Relaxed crystal structures

In4SbP3 (P-43m), relaxed in r2SCAN+rVV10:
{"group": "P-43m", "cell": {"a": 6.045}, "sites": [["In", "4e", 0.2618, 0.2618, 0.2618], ["P", "3c", 0, 0.5, 0.5], ["Sb", "1a", 0, 0, 0]]}
